Relaxed structures: Pm-3m ZrIr3(100) on Fm-3m Cu(100)

4 cells of ZrIr3(100) on 9 of Cu(100), with [001] along [011]; the film is strained by −4.0% and −4.0% in the plane and +3.3% along its normal. The learned potential PET-MAD placed the film on the substrate, for up to three pairs of terminations. DFT then relaxed up to 6 Å on each side of the interface, with the rest of the substrate held and the rest of the film rigid, and the same atoms of each slab alone.

The interface (63 Cu, 36 Ir and 12 Zr atoms), relaxed in r2SCAN+rVV10:
111
Lattice="7.5718 0 0 0 7.5718 0 0 0 36" pbc="T T F"
Cu 0 2.523 6.576
Cu 2.524 2.523 6.576
Cu 5.048 2.523 6.576
Cu 0 5.047 6.576
Cu 2.524 5.047 6.576
Cu 5.048 5.047 6.576
Cu 0 7.57 6.576
Cu 2.524 7.57 6.576
Cu 5.048 7.57 6.576
Cu 1.261 1.261 8.294
Cu 3.785 1.261 8.294
Cu 6.309 1.261 8.294
Cu 1.261 3.784 8.294
Cu 3.785 3.784 8.294
Cu 6.309 3.784 8.294
Cu 1.261 6.308 8.294
Cu 3.785 6.308 8.294
Cu 6.309 6.308 8.294
Cu 0.001 0.001 10.071
Cu 2.525 0.001 10.071
Cu 5.048 0.001 10.071
Cu 0.001 2.525 10.071
Cu 2.525 2.525 10.071
Cu 5.048 2.525 10.071
Cu 0.001 5.049 10.071
Cu 2.525 5.049 10.071
Cu 5.048 5.049 10.071
Cu 1.262 1.262 11.825
Cu 3.786 1.262 11.825
Cu 6.31 1.262 11.825
Cu 1.262 3.786 11.825
Cu 3.786 3.786 11.825
Cu 6.31 3.786 11.825
Cu 1.262 6.31 11.825
Cu 3.786 6.31 11.825
Cu 6.31 6.31 11.825
Cu 2.522 0.002 13.597
Cu 0.003 2.526 13.608
Cu 2.523 2.524 13.597
Cu 5.046 2.526 13.606
Cu 0.003 5.043 13.61
Cu 2.524 5.047 13.61
Cu 5.05 5.044 13.609
Cu 0.002 7.565 13.606
Cu 5.046 7.567 13.603
Cu 6.306 1.251 15.308
Cu 1.3 1.264 15.397
Cu 3.742 1.266 15.398
Cu 1.256 3.766 15.377
Cu 3.797 3.763 15.367
Cu 6.315 3.814 15.403
Cu 1.247 6.324 15.364
Cu 3.804 6.331 15.352
Cu 6.314 6.264 15.405
Cu 2.546 5.072 16.981
Cu 5.066 0.02 17.071
Cu 7.544 0.021 17.073
Cu 5.075 2.481 17.071
Cu 7.535 2.471 17.069
Cu 4.964 5.031 17.249
Cu 2.518 7.515 17.226
Cu 2.515 2.609 17.283
Cu 0.116 5.023 17.294
Ir 6.278 1.208 19.099
Ir 0.621 3.126 19.332
Ir 4.339 3.128 19.318
Ir 0.631 6.822 19.312
Ir 4.325 6.816 19.289
Ir 2.479 1.199 19.372
Ir 2.469 4.956 19.391
Ir 6.272 4.969 19.383
Ir 0.595 1.188 21.297
Ir 4.365 1.189 21.29
Zr 6.265 3.064 21.316
Zr 6.264 6.887 21.289
Zr 2.48 3.093 21.405
Ir 0.586 4.975 21.383
Ir 4.371 4.974 21.369
Zr 2.481 6.854 21.386
Ir 2.48 1.186 23.397
Ir 6.265 1.186 23.381
Ir 0.578 3.074 23.398
Ir 4.381 3.075 23.396
Ir 2.48 4.976 23.417
Ir 6.263 4.976 23.388
Ir 0.578 6.875 23.392
Ir 4.381 6.874 23.39
Zr 2.479 3.082 25.423
Zr 6.265 3.082 25.423
Zr 2.479 6.868 25.423
Zr 6.265 6.868 25.423
Ir 0.586 1.188 25.453
Ir 4.372 1.188 25.453
Ir 0.586 4.974 25.453
Ir 4.372 4.974 25.453
Ir 2.483 1.187 27.474
Ir 6.269 1.187 27.474
Ir 0.588 3.081 27.474
Ir 4.373 3.081 27.474
Ir 2.483 4.973 27.474
Ir 6.269 4.973 27.474
Ir 0.588 6.867 27.474
Ir 4.373 6.867 27.474
Ir 0.589 1.186 29.449
Ir 4.375 1.186 29.449
Ir 0.589 4.972 29.449
Ir 4.375 4.972 29.449
Zr 2.483 3.081 29.554
Zr 6.269 3.081 29.554
Zr 2.483 6.867 29.554
Zr 6.269 6.867 29.554

The strained slab of Pm-3m ZrIr3(100) alone (36 Ir and 12 Zr atoms), relaxed in r2SCAN+rVV10:
48
Lattice="7.5718 0 0 0 7.5718 0 0 0 24" pbc="T T F"
Ir 5.566 1.367 6.671
Ir 4.188 3.777 6.67
Ir 1.78 5.153 6.671
Ir 0.402 7.563 6.67
Ir 2.773 1.33 6.824
Ir 0.44 2.785 6.827
Ir 6.559 5.116 6.824
Ir 4.226 6.571 6.827
Zr 6.145 2.989 8.721
Zr 2.568 3.188 8.722
Zr 2.359 6.774 8.721
Zr 6.354 6.974 8.722
Ir 4.3 1.083 8.92
Ir 0.678 1.255 8.921
Ir 0.514 4.869 8.92
Ir 4.464 5.041 8.921
Ir 2.461 1.177 10.905
Ir 6.286 1.182 10.886
Ir 0.588 3.09 10.907
Ir 4.37 3.051 10.887
Ir 2.5 4.968 10.886
Ir 6.247 4.963 10.905
Ir 0.584 6.837 10.887
Ir 4.374 6.876 10.907
Zr 2.48 3.072 12.94
Zr 6.266 3.072 12.94
Zr 2.48 6.857 12.94
Zr 6.266 6.857 12.94
Ir 0.587 1.178 12.969
Ir 4.372 1.178 12.969
Ir 0.587 4.964 12.969
Ir 4.372 4.964 12.969
Ir 2.483 1.177 14.991
Ir 6.269 1.177 14.991
Ir 0.588 3.071 14.99
Ir 4.374 3.071 14.99
Ir 2.483 4.962 14.991
Ir 6.269 4.962 14.991
Ir 0.588 6.856 14.99
Ir 4.374 6.856 14.99
Ir 0.59 1.175 16.966
Ir 4.376 1.175 16.966
Ir 0.59 4.961 16.966
Ir 4.376 4.961 16.966
Zr 2.483 3.071 17.071
Zr 6.269 3.071 17.071
Zr 2.483 6.856 17.071
Zr 6.269 6.856 17.071

The interface (63 Cu, 36 Ir and 12 Zr atoms), relaxed in r2SCAN+rVV10:
111
Lattice="7.5718 0 0 0 7.5718 0 0 0 36" pbc="T T F"
Cu 0 2.523 6.547
Cu 2.524 2.523 6.547
Cu 5.048 2.523 6.547
Cu 0 5.047 6.547
Cu 2.524 5.047 6.547
Cu 5.048 5.047 6.547
Cu 0 7.57 6.547
Cu 2.524 7.57 6.547
Cu 5.048 7.57 6.547
Cu 1.261 1.261 8.265
Cu 3.785 1.261 8.265
Cu 6.309 1.261 8.265
Cu 1.261 3.784 8.265
Cu 3.785 3.784 8.265
Cu 6.309 3.784 8.265
Cu 1.261 6.308 8.265
Cu 3.785 6.308 8.265
Cu 6.309 6.308 8.265
Cu 0.001 0.001 10.043
Cu 2.525 0.001 10.043
Cu 5.048 0.001 10.043
Cu 0.001 2.525 10.043
Cu 2.525 2.525 10.043
Cu 5.048 2.525 10.043
Cu 0.001 5.049 10.043
Cu 2.525 5.049 10.043
Cu 5.048 5.049 10.043
Cu 1.262 1.262 11.796
Cu 3.786 1.262 11.796
Cu 6.31 1.262 11.796
Cu 1.262 3.786 11.796
Cu 3.786 3.786 11.796
Cu 6.31 3.786 11.796
Cu 1.262 6.31 11.796
Cu 3.786 6.31 11.796
Cu 6.31 6.31 11.796
Cu 2.524 0.001 13.574
Cu 5.065 0.001 13.564
Cu 7.555 0.001 13.564
Cu 2.524 2.541 13.564
Cu 5.058 2.535 13.573
Cu 7.561 2.535 13.573
Cu 2.524 5.031 13.564
Cu 5.059 5.037 13.572
Cu 7.561 5.037 13.572
Cu 1.229 1.296 15.283
Cu 3.819 1.297 15.284
Cu 6.31 3.788 15.321
Cu 1.228 6.276 15.28
Cu 3.821 6.277 15.281
Cu 6.309 1.224 15.392
Cu 1.301 3.785 15.393
Cu 3.746 3.787 15.392
Cu 6.31 6.35 15.393
Cu 2.525 7.57 16.814
Cu 5.053 2.533 17.088
Cu 7.564 2.53 17.088
Cu 5.052 5.044 17.087
Cu 7.567 5.044 17.088
Cu 0.189 0.001 17.223
Cu 4.862 0.003 17.226
Cu 2.523 2.336 17.229
Cu 2.523 5.235 17.219
Zr 6.314 3.797 19.35
Zr 2.529 0.012 19.445
Ir 0.664 1.882 19.384
Ir 4.396 1.88 19.385
Ir 0.661 5.717 19.38
Ir 4.399 5.719 19.382
Zr 6.317 0.016 19.456
Zr 2.532 3.8 19.456
Ir 6.316 1.916 21.412
Ir 0.628 3.799 21.411
Ir 4.432 3.799 21.412
Ir 6.316 5.683 21.41
Ir 0.636 0.013 21.461
Ir 4.424 0.013 21.462
Ir 2.53 1.908 21.462
Ir 2.53 5.691 21.461
Zr 2.53 0.013 23.488
Zr 6.316 0.013 23.476
Ir 0.635 1.908 23.511
Ir 4.424 1.908 23.511
Zr 2.53 3.8 23.476
Zr 6.316 3.8 23.478
Ir 0.635 5.691 23.51
Ir 4.424 5.691 23.51
Ir 0.637 0.014 25.543
Ir 4.423 0.014 25.543
Ir 2.53 1.906 25.544
Ir 6.316 1.906 25.544
Ir 0.637 3.8 25.543
Ir 4.423 3.8 25.543
Ir 2.53 5.692 25.544
Ir 6.316 5.692 25.544
Zr 2.53 0.015 27.557
Zr 6.316 0.015 27.557
Ir 0.637 1.907 27.586
Ir 4.423 1.907 27.586
Zr 2.53 3.801 27.557
Zr 6.316 3.801 27.557
Ir 0.637 5.693 27.586
Ir 4.423 5.693 27.586
Ir 0.637 0.012 29.543
Ir 4.423 0.012 29.543
Ir 2.531 1.906 29.542
Ir 6.317 1.906 29.542
Ir 0.637 3.798 29.543
Ir 4.423 3.798 29.543
Ir 2.531 5.692 29.542
Ir 6.317 5.692 29.542

The strained slab of Pm-3m ZrIr3(100) alone (36 Ir and 12 Zr atoms), relaxed in r2SCAN+rVV10:
48
Lattice="7.5718 0 0 0 7.5718 0 0 0 24" pbc="T T F"
Zr 2.531 0.018 6.863
Zr 6.316 0.018 6.863
Zr 2.531 3.804 6.863
Zr 6.316 3.804 6.863
Ir 0.636 1.907 6.992
Ir 4.422 1.907 6.992
Ir 0.636 5.693 6.992
Ir 4.422 5.693 6.992
Ir 0.637 0.016 8.975
Ir 4.423 0.016 8.975
Ir 2.53 1.909 8.975
Ir 6.316 1.909 8.975
Ir 0.637 3.802 8.975
Ir 4.423 3.802 8.975
Ir 2.53 5.695 8.975
Ir 6.316 5.695 8.975
Zr 2.53 0.017 11.008
Zr 6.316 0.017 11.008
Ir 0.637 1.91 11.038
Ir 4.423 1.91 11.038
Zr 2.53 3.803 11.008
Zr 6.316 3.803 11.008
Ir 0.637 5.695 11.038
Ir 4.423 5.695 11.038
Ir 0.637 0.017 13.072
Ir 4.423 0.017 13.072
Ir 2.53 1.909 13.072
Ir 6.316 1.909 13.072
Ir 0.637 3.803 13.072
Ir 4.423 3.803 13.072
Ir 2.53 5.695 13.072
Ir 6.316 5.695 13.072
Zr 2.53 0.018 15.085
Zr 6.316 0.018 15.085
Ir 0.637 1.91 15.115
Ir 4.422 1.91 15.115
Zr 2.53 3.804 15.085
Zr 6.316 3.804 15.085
Ir 0.637 5.696 15.115
Ir 4.422 5.696 15.115
Ir 0.637 0.015 17.071
Ir 4.423 0.015 17.071
Ir 2.531 1.909 17.07
Ir 6.317 1.909 17.07
Ir 0.637 3.801 17.071
Ir 4.423 3.801 17.071
Ir 2.531 5.695 17.07
Ir 6.317 5.695 17.07
